Relaxed structures: R3m MoS2(0001) on F-43m SiC(110)

8 cells of MoS2(0001) on 5 of SiC(110), with [1-210] along [1-10]; the film is strained by −1.2% and −3.2% in the plane and +1.5% along its normal. The learned potential PET-MAD placed the film on the substrate, for up to three pairs of terminations. DFT then relaxed up to 6 Å on each side of the interface, with the rest of the substrate held and the rest of the film rigid, and the same atoms of each slab alone.

The interface (60 C, 32 Mo, 64 S and 60 Si atoms), relaxed in r2SCAN+rVV10:
216
Lattice="3.0762 0 0 0 21.7517 0 0 0 56" pbc="T T F"
C 3.074 1.129 7.167
C 3.074 5.479 7.167
C 3.074 9.83 7.167
C 3.074 14.18 7.167
C 3.074 18.531 7.167
Si 1.534 1.952 7.404
Si 1.534 6.303 7.404
Si 1.534 10.653 7.404
Si 1.534 15.003 7.404
Si 1.534 19.354 7.404
Si 3.075 0.003 8.636
Si 3.075 4.353 8.636
Si 3.075 8.703 8.636
Si 3.075 13.054 8.636
Si 3.075 17.404 8.636
C 1.536 3.291 8.674
C 1.536 7.641 8.674
C 1.536 11.992 8.674
C 1.536 16.342 8.674
C 1.536 20.692 8.674
C 3.075 1.085 10.218
Si 1.537 2.173 10.244
C 3.075 5.435 10.218
Si 1.537 6.523 10.244
C 3.075 9.785 10.218
Si 1.537 10.873 10.244
C 3.075 14.136 10.218
Si 1.537 15.224 10.244
C 3.075 18.486 10.218
Si 1.537 19.574 10.244
Si 3.075 0.002 11.758
C 1.536 3.267 11.762
Si 3.075 4.353 11.758
C 1.536 7.617 11.762
Si 3.075 8.703 11.758
C 1.536 11.967 11.762
Si 3.075 13.053 11.758
C 1.536 16.318 11.762
Si 3.075 17.404 11.758
C 1.536 20.668 11.762
C 0 1.088 13.297
Si 1.538 2.175 13.297
C 0 5.438 13.297
Si 1.538 6.526 13.297
C 0 9.788 13.297
Si 1.538 10.876 13.297
C 0 14.139 13.297
Si 1.538 15.226 13.297
C 0 18.489 13.297
Si 1.538 19.576 13.297
Si 0 0 14.835
C 1.538 3.263 14.835
Si 0 4.35 14.835
C 1.538 7.613 14.835
Si 0 8.701 14.835
C 1.538 11.963 14.835
Si 0 13.051 14.835
C 1.538 16.314 14.835
Si 0 17.401 14.835
C 1.538 20.664 14.835
C 0 1.088 16.373
Si 1.538 2.175 16.373
C 0 5.438 16.373
Si 1.538 6.526 16.373
C 0 9.788 16.373
Si 1.538 10.876 16.373
C 0 14.139 16.373
Si 1.538 15.226 16.373
C 0 18.489 16.373
Si 1.538 19.576 16.373
Si 0 0 17.911
C 1.538 3.263 17.911
Si 0 4.35 17.911
C 1.538 7.613 17.911
Si 0 8.701 17.911
C 1.538 11.963 17.911
Si 0 13.051 17.911
C 1.538 16.314 17.911
Si 0 17.401 17.911
C 1.538 20.664 17.911
C 0.003 9.795 19.449
C 3.075 1.091 19.454
Si 1.538 2.178 19.455
C 0.001 5.439 19.451
Si 1.54 6.527 19.45
Si 1.541 10.882 19.453
C 0.001 14.141 19.452
Si 1.538 15.229 19.453
C 3.074 18.494 19.45
Si 1.536 19.583 19.454
C 1.539 3.251 20.995
Si 0.003 4.339 20.978
C 1.545 7.608 20.982
Si 0.007 8.695 20.971
C 1.542 11.956 20.992
Si 0.002 13.044 20.98
C 1.534 16.303 20.99
Si 3.071 17.392 20.973
C 1.533 20.659 20.992
Si 3.072 21.748 20.985
C 0.015 5.472 22.534
C 0.016 9.816 22.54
C 3.072 14.167 22.55
C 3.058 18.517 22.535
C 3.071 1.114 22.563
Si 1.535 2.181 22.591
Si 1.556 6.531 22.563
Si 1.553 10.879 22.578
Si 1.531 15.23 22.579
Si 1.519 19.58 22.572
Si 0.008 4.173 23.841
Si 0.03 8.494 23.823
Si 0.012 12.852 23.846
Si 3.055 17.207 23.826
Si 3.051 21.541 23.856
C 1.548 3.317 24.046
C 1.572 7.641 24.035
C 1.551 11.993 24.049
C 1.513 16.355 24.045
C 1.51 20.683 24.047
S 2.47 5.385 27.05
S 0.932 18.961 27.049
S 0.924 2.65 27.086
S 0.902 8.12 27.101
S 2.461 10.803 27.087
S 0.91 13.554 27.068
S 2.48 16.25 27.095
S 2.493 21.721 27.053
Mo 0.93 4.466 28.637
Mo 2.452 12.626 28.644
Mo 2.471 18.064 28.648
Mo 0.947 20.782 28.618
Mo 2.468 1.752 28.664
Mo 2.449 7.188 28.655
Mo 0.919 9.912 28.682
Mo 0.934 15.349 28.669
S 0.928 2.669 30.236
S 2.465 5.374 30.216
S 0.911 8.091 30.243
S 2.458 10.834 30.247
S 0.917 13.534 30.226
S 2.474 16.269 30.243
S 0.935 18.989 30.212
S 2.483 21.681 30.208
S 0.928 0.878 33.353
S 2.466 3.597 33.353
S 0.928 6.316 33.353
S 2.466 9.035 33.353
S 0.928 11.754 33.353
S 2.466 14.472 33.353
S 0.928 17.192 33.353
S 2.466 19.91 33.353
Mo 0.929 2.683 34.928
Mo 2.467 5.402 34.928
Mo 0.929 8.121 34.928
Mo 2.467 10.84 34.928
Mo 0.929 13.559 34.928
Mo 2.467 16.278 34.928
Mo 0.929 18.997 34.928
Mo 2.467 21.716 34.928
S 0.93 0.876 36.503
S 2.468 3.595 36.503
S 0.93 6.314 36.503
S 2.468 9.033 36.503
S 0.93 11.752 36.503
S 2.468 14.471 36.503
S 0.93 17.19 36.503
S 2.468 19.909 36.503
S 2.466 1.784 39.649
S 0.928 4.503 39.649
S 2.466 7.222 39.649
S 0.928 9.941 39.649
S 2.466 12.66 39.649
S 0.928 15.379 39.649
S 2.466 18.098 39.649
S 0.928 20.817 39.649
Mo 0.929 0.871 41.225
Mo 2.467 3.59 41.225
Mo 0.929 6.309 41.225
Mo 2.467 9.028 41.225
Mo 0.929 11.747 41.225
Mo 2.467 14.466 41.225
Mo 0.929 17.185 41.225
Mo 2.467 19.904 41.225
S 2.468 1.783 42.799
S 0.93 4.502 42.799
S 2.468 7.221 42.799
S 0.93 9.94 42.799
S 2.468 12.659 42.799
S 0.93 15.378 42.799
S 2.468 18.096 42.799
S 0.93 20.816 42.799
S 0.92 2.714 45.835
S 2.458 5.433 45.835
S 0.92 8.152 45.835
S 2.458 10.871 45.835
S 0.92 13.59 45.835
S 2.458 16.308 45.835
S 0.92 19.027 45.835
S 2.458 21.746 45.835
Mo 2.458 1.803 47.409
Mo 0.92 4.522 47.409
Mo 2.458 7.241 47.409
Mo 0.92 9.96 47.409
Mo 2.458 12.679 47.409
Mo 0.92 15.398 47.409
Mo 2.458 18.117 47.409
Mo 0.92 20.836 47.409
S 0.921 2.713 48.984
S 2.459 5.432 48.984
S 0.921 8.151 48.984
S 2.459 10.87 48.984
S 0.921 13.589 48.984
S 2.459 16.308 48.984
S 0.921 19.027 48.984
S 2.459 21.746 48.984

The strained slab of R3m MoS2(0001) alone (32 Mo and 64 S atoms), relaxed in r2SCAN+rVV10:
96
Lattice="3.0762 0 0 0 21.7517 0 0 0 35.84" pbc="T T F"
S 0.925 2.663 7.014
S 2.463 5.382 7.014
S 0.925 8.101 7.012
S 2.464 10.821 7.014
S 0.925 13.54 7.013
S 2.464 16.259 7.013
S 0.926 18.977 7.014
S 2.462 21.695 7.015
Mo 2.463 1.75 8.588
Mo 0.924 4.469 8.588
Mo 2.462 7.188 8.587
Mo 0.925 9.907 8.586
Mo 2.463 12.626 8.587
Mo 0.925 15.345 8.588
Mo 2.463 18.064 8.588
Mo 0.925 20.783 8.588
S 0.925 2.664 10.162
S 2.463 5.384 10.161
S 0.925 8.103 10.16
S 2.463 10.822 10.161
S 0.926 13.541 10.161
S 2.464 16.259 10.162
S 0.925 18.978 10.161
S 2.463 21.697 10.161
S 0.925 0.88 13.198
S 2.463 3.599 13.198
S 0.925 6.318 13.198
S 2.463 9.037 13.198
S 0.925 11.756 13.198
S 2.463 14.474 13.198
S 0.925 17.194 13.198
S 2.463 19.913 13.198
Mo 0.926 2.686 14.773
Mo 2.464 5.404 14.773
Mo 0.926 8.123 14.773
Mo 2.464 10.842 14.773
Mo 0.926 13.561 14.773
Mo 2.464 16.28 14.773
Mo 0.926 18.999 14.773
Mo 2.464 21.718 14.773
S 0.927 0.878 16.347
S 2.465 3.597 16.347
S 0.927 6.316 16.347
S 2.465 9.035 16.347
S 0.927 11.754 16.347
S 2.465 14.473 16.347
S 0.927 17.192 16.347
S 2.465 19.911 16.347
S 2.463 1.786 19.494
S 0.925 4.505 19.494
S 2.463 7.224 19.494
S 0.925 9.943 19.494
S 2.463 12.662 19.494
S 0.925 15.381 19.494
S 2.463 18.1 19.494
S 0.925 20.819 19.494
Mo 0.926 0.873 21.069
Mo 2.464 3.592 21.069
Mo 0.926 6.311 21.069
Mo 2.464 9.03 21.069
Mo 0.926 11.749 21.069
Mo 2.464 14.468 21.069
Mo 0.926 17.187 21.069
Mo 2.464 19.906 21.069
S 2.465 1.785 22.643
S 0.927 4.504 22.643
S 2.465 7.223 22.643
S 0.927 9.942 22.643
S 2.465 12.661 22.643
S 0.927 15.38 22.643
S 2.465 18.099 22.643
S 0.927 20.817 22.643
S 0.917 2.716 25.679
S 2.455 5.435 25.679
S 0.917 8.154 25.679
S 2.455 10.873 25.679
S 0.917 13.592 25.679
S 2.455 16.311 25.679
S 0.917 19.029 25.679
S 2.455 21.748 25.679
Mo 2.455 1.805 27.253
Mo 0.917 4.524 27.253
Mo 2.455 7.243 27.253
Mo 0.917 9.962 27.253
Mo 2.455 12.681 27.253
Mo 0.917 15.4 27.253
Mo 2.455 18.119 27.253
Mo 0.917 20.838 27.253
S 0.918 2.715 28.828
S 2.456 5.434 28.828
S 0.918 8.153 28.828
S 2.456 10.872 28.828
S 0.918 13.591 28.828
S 2.456 16.31 28.828
S 0.918 19.029 28.828
S 2.456 21.748 28.828
